Relaxed structures: Fm-3m LiI(100) on Pnma MgB4(001)

4 cells of LiI(100) on 3 of MgB4(001), with [011] along [010]; the film is strained by +3.7% and −2.9% in the plane and −0.1% along its normal. The learned potential PET-MAD placed the film on the substrate, for up to three pairs of terminations. DFT then relaxed up to 6 Å on each side of the interface, with the rest of the substrate held and the rest of the film rigid, and the same atoms of each slab alone.

The interface (144 B, 28 I, 28 Li and 36 Mg atoms), relaxed in r2SCAN+rVV10:
236
Lattice="4.3772 0 0 0 16.4021 0 0 0 56" pbc="T T F"
Mg 1.083 5.264 7.278
Mg 1.083 10.732 7.278
Mg 1.083 16.199 7.278
B 3.279 1.112 7.356
B 3.279 6.579 7.356
B 3.279 12.047 7.356
B 3.281 2.817 7.568
B 3.281 8.285 7.568
B 3.281 13.752 7.568
B 0.272 1.961 7.937
B 1.909 1.961 7.935
B 0.272 7.429 7.937
B 1.909 7.428 7.935
B 0.272 12.896 7.937
B 1.909 12.896 7.935
B 2.429 3.457 8.888
B 4.131 3.457 8.888
B 2.429 8.924 8.888
B 4.131 8.925 8.888
B 2.429 14.391 8.888
B 4.131 14.392 8.888
Mg 3.282 0.227 9.459
B 1.091 2.44 9.547
B 1.091 4.262 9.545
Mg 3.282 5.694 9.459
B 1.091 7.908 9.547
B 1.091 9.729 9.545
Mg 3.282 11.162 9.459
B 1.091 13.375 9.547
B 1.091 15.197 9.545
B 1.091 1.515 10.999
B 1.092 5.162 11.037
B 1.091 6.982 10.999
B 1.092 10.629 11.037
B 1.091 12.45 10.999
B 1.092 16.096 11.037
Mg 3.286 2.982 11.115
Mg 3.286 8.45 11.115
Mg 3.286 13.917 11.115
B 2.442 0.724 11.668
B 4.119 0.723 11.668
B 2.442 6.191 11.668
B 4.119 6.191 11.668
B 2.442 11.659 11.668
B 4.119 11.658 11.668
B 0.254 4.737 12.599
B 1.934 4.737 12.599
B 0.254 10.205 12.599
B 1.934 10.205 12.599
B 0.254 15.672 12.599
B 1.934 15.672 12.599
B 3.283 0.286 13.228
Mg 1.094 2.49 13.162
B 3.283 5.753 13.228
Mg 1.094 7.957 13.162
B 3.283 11.221 13.228
Mg 1.094 13.425 13.162
B 3.283 3.94 13.262
B 3.283 9.408 13.262
B 3.283 14.875 13.262
B 3.283 1.206 14.706
B 3.283 3.02 14.74
B 3.283 6.674 14.706
B 3.283 8.487 14.74
B 3.283 12.141 14.706
B 3.283 13.954 14.74
Mg 1.094 5.224 14.806
Mg 1.094 10.691 14.806
Mg 1.094 16.159 14.806
B 0.254 2.004 15.369
B 1.934 2.004 15.369
B 0.254 7.471 15.369
B 1.934 7.471 15.369
B 0.254 12.938 15.369
B 1.934 12.938 15.369
B 2.443 3.464 16.296
B 4.123 3.464 16.296
B 2.443 8.931 16.296
B 4.123 8.931 16.296
B 2.443 14.399 16.296
B 4.123 14.399 16.296
Mg 3.283 0.244 16.858
B 1.094 2.448 16.924
Mg 3.283 5.711 16.858
B 1.094 7.915 16.924
Mg 3.283 11.178 16.858
B 1.094 13.383 16.924
B 1.094 4.261 16.959
B 1.094 9.728 16.959
B 1.094 15.196 16.959
B 1.094 1.527 18.402
B 1.094 5.181 18.437
B 1.094 6.995 18.402
B 1.094 10.649 18.437
B 1.094 12.462 18.402
B 1.094 16.116 18.437
Mg 3.283 2.977 18.503
Mg 3.283 8.445 18.503
Mg 3.283 13.912 18.503
B 2.443 0.73 19.065
B 4.123 0.73 19.065
B 2.443 6.197 19.065
B 4.123 6.197 19.065
B 2.443 11.665 19.065
B 4.123 11.665 19.065
B 0.254 4.737 19.992
B 1.934 4.737 19.992
B 0.254 10.205 19.992
B 1.934 10.205 19.992
B 0.254 15.672 19.992
B 1.934 15.672 19.992
B 3.283 0.286 20.621
Mg 1.094 2.49 20.555
B 3.283 5.753 20.621
Mg 1.094 7.957 20.555
B 3.283 11.221 20.621
Mg 1.094 13.425 20.555
B 3.283 3.94 20.655
B 3.283 9.408 20.655
B 3.283 14.875 20.655
B 3.283 1.206 22.099
B 3.283 3.02 22.133
B 3.283 6.674 22.099
B 3.283 8.487 22.133
B 3.283 12.141 22.099
B 3.283 13.954 22.133
Mg 1.094 5.224 22.199
Mg 1.094 10.691 22.199
Mg 1.094 16.159 22.199
B 0.254 2.004 22.762
B 1.934 2.004 22.762
B 0.254 7.471 22.762
B 1.934 7.471 22.762
B 0.254 12.938 22.762
B 1.934 12.938 22.762
B 2.445 3.462 23.684
B 4.121 3.462 23.684
B 2.445 8.924 23.696
B 4.121 8.924 23.696
B 2.444 14.387 23.698
B 4.122 14.387 23.698
Mg 3.283 0.218 24.239
Mg 3.283 5.698 24.237
Mg 3.283 11.165 24.246
B 1.094 2.463 24.318
B 1.094 4.276 24.32
B 1.094 7.925 24.325
B 1.094 9.735 24.343
B 1.094 13.382 24.334
B 1.094 15.202 24.331
B 1.094 1.559 25.797
B 1.095 5.222 25.762
B 1.095 7.014 25.807
B 1.094 10.672 25.803
B 1.094 12.469 25.836
B 1.094 16.16 25.77
Mg 3.283 2.938 25.903
Mg 3.283 8.407 25.925
Mg 3.283 13.85 25.932
B 2.433 0.74 26.423
B 4.133 0.74 26.423
B 2.433 6.194 26.428
B 4.133 6.194 26.428
B 2.434 11.638 26.462
B 4.131 11.637 26.462
B 0.288 4.666 27.366
B 1.901 4.666 27.366
B 0.287 10.114 27.428
B 1.902 10.114 27.428
B 0.289 15.654 27.383
B 1.898 15.654 27.383
B 3.283 5.486 27.718
B 3.283 0.072 27.76
B 3.283 10.944 27.773
B 3.283 3.865 27.992
B 3.282 14.851 27.996
Mg 1.094 2.505 28.076
Mg 1.095 7.915 28.128
B 3.284 9.298 28.058
Mg 1.094 13.511 28.113
Li 3.281 15.906 30.341
Li 3.28 3.983 30.407
Li 3.283 8.475 30.468
I 1.095 6.317 30.649
I 1.096 1.716 30.762
I 1.094 14.068 31.004
I 1.094 10.221 31.184
Li 3.282 12.042 31.333
I 3.283 4.001 33.682
Li 1.093 1.949 33.934
Li 1.092 6.093 33.886
I 3.282 16.299 33.899
I 3.281 8.057 33.974
Li 1.092 10.034 34.009
I 3.282 12.222 34.072
Li 1.092 14.285 34.052
I 1.093 1.94 36.912
Li 3.282 3.99 36.912
I 1.093 6.04 36.912
Li 3.282 8.091 36.912
I 1.093 10.141 36.912
Li 3.282 12.191 36.912
I 1.093 14.242 36.912
Li 3.282 16.292 36.912
Li 1.093 1.94 39.894
I 3.282 3.99 39.894
Li 1.093 6.04 39.894
I 3.282 8.091 39.894
Li 1.093 10.141 39.894
I 3.282 12.191 39.894
Li 1.093 14.242 39.894
I 3.282 16.292 39.894
I 1.093 1.94 42.876
Li 3.282 3.99 42.876
I 1.093 6.04 42.876
Li 3.282 8.091 42.876
I 1.093 10.141 42.876
Li 3.282 12.191 42.876
I 1.093 14.242 42.876
Li 3.282 16.292 42.876
I 3.284 3.987 45.784
I 3.284 8.088 45.784
I 3.284 12.189 45.784
I 3.284 16.289 45.784
Li 1.108 1.946 45.914
Li 1.108 6.047 45.914
Li 1.108 10.148 45.914
Li 1.108 14.248 45.914
Li 3.286 3.992 48.576
Li 3.286 8.092 48.576
Li 3.286 12.193 48.576
Li 3.286 16.293 48.576
I 1.097 1.937 48.836
I 1.097 6.037 48.836
I 1.097 10.138 48.836
I 1.097 14.238 48.836

The strained slab of Fm-3m LiI(100) alone (28 I and 28 Li atoms), relaxed in r2SCAN+rVV10:
56
Lattice="4.3772 0 0 0 16.4021 0 0 0 32" pbc="T T F"
I 1.095 1.912 7.059
I 1.095 6.012 7.059
I 1.095 10.113 7.059
I 1.095 14.213 7.059
Li 3.282 3.964 7.318
Li 3.282 8.065 7.318
Li 3.282 12.165 7.318
Li 3.282 16.266 7.318
Li 1.091 1.916 9.982
Li 1.091 6.016 9.982
Li 1.091 10.117 9.982
Li 1.091 14.217 9.982
I 3.281 3.964 10.11
I 3.281 8.065 10.11
I 3.281 12.165 10.11
I 3.281 16.266 10.11
I 1.091 1.916 13.017
Li 3.279 3.966 13.017
I 1.091 6.016 13.017
Li 3.279 8.066 13.017
I 1.091 10.117 13.017
Li 3.279 12.167 13.017
I 1.091 14.217 13.017
Li 3.279 16.267 13.017
Li 1.091 1.916 15.999
I 3.279 3.966 15.999
Li 1.091 6.016 15.999
I 3.279 8.066 15.999
Li 1.091 10.117 15.999
I 3.279 12.167 15.999
Li 1.091 14.217 15.999
I 3.279 16.267 15.999
I 1.091 1.916 18.981
Li 3.279 3.966 18.981
I 1.091 6.016 18.981
Li 3.279 8.066 18.981
I 1.091 10.117 18.981
Li 3.279 12.167 18.981
I 1.091 14.217 18.981
Li 3.279 16.267 18.981
I 3.282 3.963 21.889
I 3.282 8.064 21.889
I 3.282 12.164 21.889
I 3.282 16.265 21.889
Li 1.105 1.922 22.019
Li 1.105 6.023 22.019
Li 1.105 10.123 22.019
Li 1.105 14.224 22.019
Li 3.283 3.968 24.681
Li 3.283 8.068 24.681
Li 3.283 12.169 24.681
Li 3.283 16.269 24.681
I 1.095 1.912 24.941
I 1.095 6.013 24.941
I 1.095 10.113 24.941
I 1.095 14.214 24.941

The interface (144 B, 28 I, 28 Li and 36 Mg atoms), relaxed in r2SCAN+rVV10:
236
Lattice="4.3772 0 0 0 16.4021 0 0 0 56" pbc="T T F"
B 2.485 3.407 7.068
B 4.073 3.407 7.06
B 2.485 8.875 7.068
B 4.073 8.874 7.06
B 2.485 14.342 7.068
B 4.073 14.342 7.06
Mg 3.288 0.262 7.349
Mg 3.288 5.729 7.349
Mg 3.288 11.196 7.349
B 1.09 4.269 7.525
B 1.09 9.736 7.525
B 1.09 15.204 7.525
B 1.089 2.529 7.598
B 1.089 7.996 7.598
B 1.089 13.464 7.598
B 1.09 1.495 8.957
B 1.091 5.174 9.018
B 1.09 6.962 8.957
B 1.091 10.641 9.018
B 1.09 12.43 8.957
B 1.091 16.109 9.018
Mg 3.295 2.933 9.202
Mg 3.295 8.401 9.202
Mg 3.295 13.868 9.202
B 2.442 0.696 9.648
B 4.118 0.695 9.649
B 2.442 6.164 9.648
B 4.118 6.162 9.649
B 2.442 11.631 9.648
B 4.118 11.63 9.649
B 0.257 4.727 10.59
B 1.931 4.728 10.59
B 0.257 10.194 10.59
B 1.931 10.195 10.59
B 0.257 15.662 10.59
B 1.931 15.662 10.59
Mg 1.101 2.452 11.138
Mg 1.101 7.92 11.138
Mg 1.101 13.387 11.138
B 3.281 0.293 11.223
B 3.281 5.76 11.223
B 3.281 11.227 11.223
B 3.282 3.953 11.281
B 3.282 9.42 11.281
B 3.282 14.887 11.281
B 3.283 1.206 12.71
B 3.283 3.02 12.744
B 3.283 6.674 12.71
B 3.283 8.487 12.744
B 3.283 12.141 12.71
B 3.283 13.954 12.744
Mg 1.094 5.224 12.81
Mg 1.094 10.691 12.81
Mg 1.094 16.159 12.81
B 0.254 2.004 13.373
B 1.934 2.004 13.373
B 0.254 7.471 13.373
B 1.934 7.471 13.373
B 0.254 12.938 13.373
B 1.934 12.938 13.373
B 2.443 3.464 14.3
B 4.123 3.464 14.3
B 2.443 8.931 14.3
B 4.123 8.931 14.3
B 2.443 14.399 14.3
B 4.123 14.399 14.3
Mg 3.283 0.244 14.862
B 1.094 2.448 14.928
Mg 3.283 5.711 14.862
B 1.094 7.915 14.928
Mg 3.283 11.178 14.862
B 1.094 13.383 14.928
B 1.094 4.261 14.963
B 1.094 9.728 14.963
B 1.094 15.196 14.963
B 1.094 1.527 16.406
B 1.094 5.181 16.441
B 1.094 6.995 16.406
B 1.094 10.649 16.441
B 1.094 12.462 16.406
B 1.094 16.116 16.441
Mg 3.283 2.977 16.507
Mg 3.283 8.445 16.507
Mg 3.283 13.912 16.507
B 2.443 0.73 17.069
B 4.123 0.73 17.069
B 2.443 6.197 17.069
B 4.123 6.197 17.069
B 2.443 11.665 17.069
B 4.123 11.665 17.069
B 0.254 4.737 17.997
B 1.934 4.737 17.997
B 0.254 10.205 17.997
B 1.934 10.205 17.997
B 0.254 15.672 17.997
B 1.934 15.672 17.997
B 3.283 0.286 18.625
Mg 1.094 2.49 18.559
B 3.283 5.753 18.625
Mg 1.094 7.957 18.559
B 3.283 11.221 18.625
Mg 1.094 13.425 18.559
B 3.283 3.94 18.659
B 3.283 9.408 18.659
B 3.283 14.875 18.659
B 3.283 1.206 20.103
B 3.283 3.02 20.137
B 3.283 6.674 20.103
B 3.283 8.487 20.137
B 3.283 12.141 20.103
B 3.283 13.954 20.137
Mg 1.094 5.224 20.203
Mg 1.094 10.691 20.203
Mg 1.094 16.159 20.203
B 0.254 2.004 20.766
B 1.934 2.004 20.766
B 0.254 7.471 20.766
B 1.934 7.471 20.766
B 0.254 12.938 20.766
B 1.934 12.938 20.766
B 2.443 3.464 21.693
B 4.123 3.464 21.693
B 2.443 8.931 21.693
B 4.123 8.931 21.693
B 2.443 14.399 21.693
B 4.123 14.399 21.693
Mg 3.283 0.244 22.255
B 1.094 2.448 22.322
Mg 3.283 5.711 22.255
B 1.094 7.915 22.322
Mg 3.283 11.178 22.255
B 1.094 13.383 22.322
B 1.094 4.261 22.356
B 1.094 9.728 22.356
B 1.094 15.196 22.356
B 1.089 1.5 23.837
B 1.088 5.205 23.831
B 1.087 6.999 23.775
B 1.102 10.666 23.806
B 1.103 12.462 23.766
Mg 3.272 2.959 23.919
Mg 3.286 8.464 23.895
Mg 3.278 13.909 23.882
B 1.09 16.092 23.865
B 2.451 11.677 24.442
B 4.135 11.678 24.441
B 2.437 0.674 24.525
B 4.117 0.674 24.524
B 2.434 6.215 24.464
B 4.116 6.212 24.462
B 0.253 4.811 25.427
B 1.914 4.815 25.428
B 0.281 10.232 25.371
B 1.934 10.238 25.378
B 0.251 15.63 25.453
B 1.923 15.631 25.453
Mg 1.092 8.017 25.828
Mg 1.082 2.657 25.897
Mg 1.086 13.453 25.854
B 3.268 3.982 26.049
B 3.296 9.46 26.031
B 3.304 11.205 25.951
B 3.272 0.161 26.125
B 3.277 5.764 26.057
B 3.275 14.748 26.066
B 3.254 13.432 27.22
B 3.27 2.871 27.356
B 3.294 6.722 27.531
B 3.297 8.529 27.494
B 3.258 1.122 27.633
B 3.273 11.773 27.728
B 0.297 12.468 27.757
B 1.877 12.513 27.782
Mg 1.039 16.232 27.822
B 0.262 2.04 27.93
B 1.879 2.01 27.931
Mg 1.113 5.429 27.928
B 0.29 7.648 27.934
B 1.924 7.651 27.929
Mg 1.15 10.062 28.066
Li 3.291 7.676 29.903
Li 3.417 1.018 30.021
Li 3.448 12.029 30.134
I 0.046 14.833 30.081
I 1.245 10.313 30.943
I 1.161 5.798 31.003
I 1.282 1.945 31.502
Li 3.38 3.947 31.615
I 3.404 8.139 34.118
I 3.408 12.255 34.081
Li 1.218 10.193 34.215
Li 1.237 1.791 34.335
I 3.427 4.067 34.325
Li 1.217 6.162 34.297
I 3.426 16.255 34.28
Li 1.223 14.262 34.384
I 1.224 1.982 37.201
Li 3.412 4.032 37.201
I 1.224 6.082 37.201
Li 3.412 8.133 37.201
I 1.224 10.183 37.201
Li 3.412 12.233 37.201
I 1.224 14.283 37.201
Li 3.412 16.334 37.201
Li 1.224 1.982 40.183
I 3.412 4.032 40.183
Li 1.224 6.082 40.183
I 3.412 8.133 40.183
Li 1.224 10.183 40.183
I 3.412 12.233 40.183
Li 1.224 14.283 40.183
I 3.412 16.334 40.183
I 1.224 1.982 43.165
Li 3.412 4.032 43.165
I 1.224 6.082 43.165
Li 3.412 8.133 43.165
I 1.224 10.183 43.165
Li 3.412 12.233 43.165
I 1.224 14.283 43.165
Li 3.412 16.334 43.165
I 3.415 4.029 46.073
I 3.415 8.13 46.073
I 3.415 12.23 46.073
I 3.415 16.331 46.073
Li 1.238 1.988 46.203
Li 1.238 6.089 46.203
Li 1.238 10.189 46.203
Li 1.238 14.29 46.203
Li 3.416 4.034 48.865
Li 3.416 8.134 48.865
Li 3.416 12.235 48.865
Li 3.416 16.335 48.865
I 1.228 1.978 49.125
I 1.228 6.079 49.125
I 1.228 10.18 49.125
I 1.228 14.28 49.125
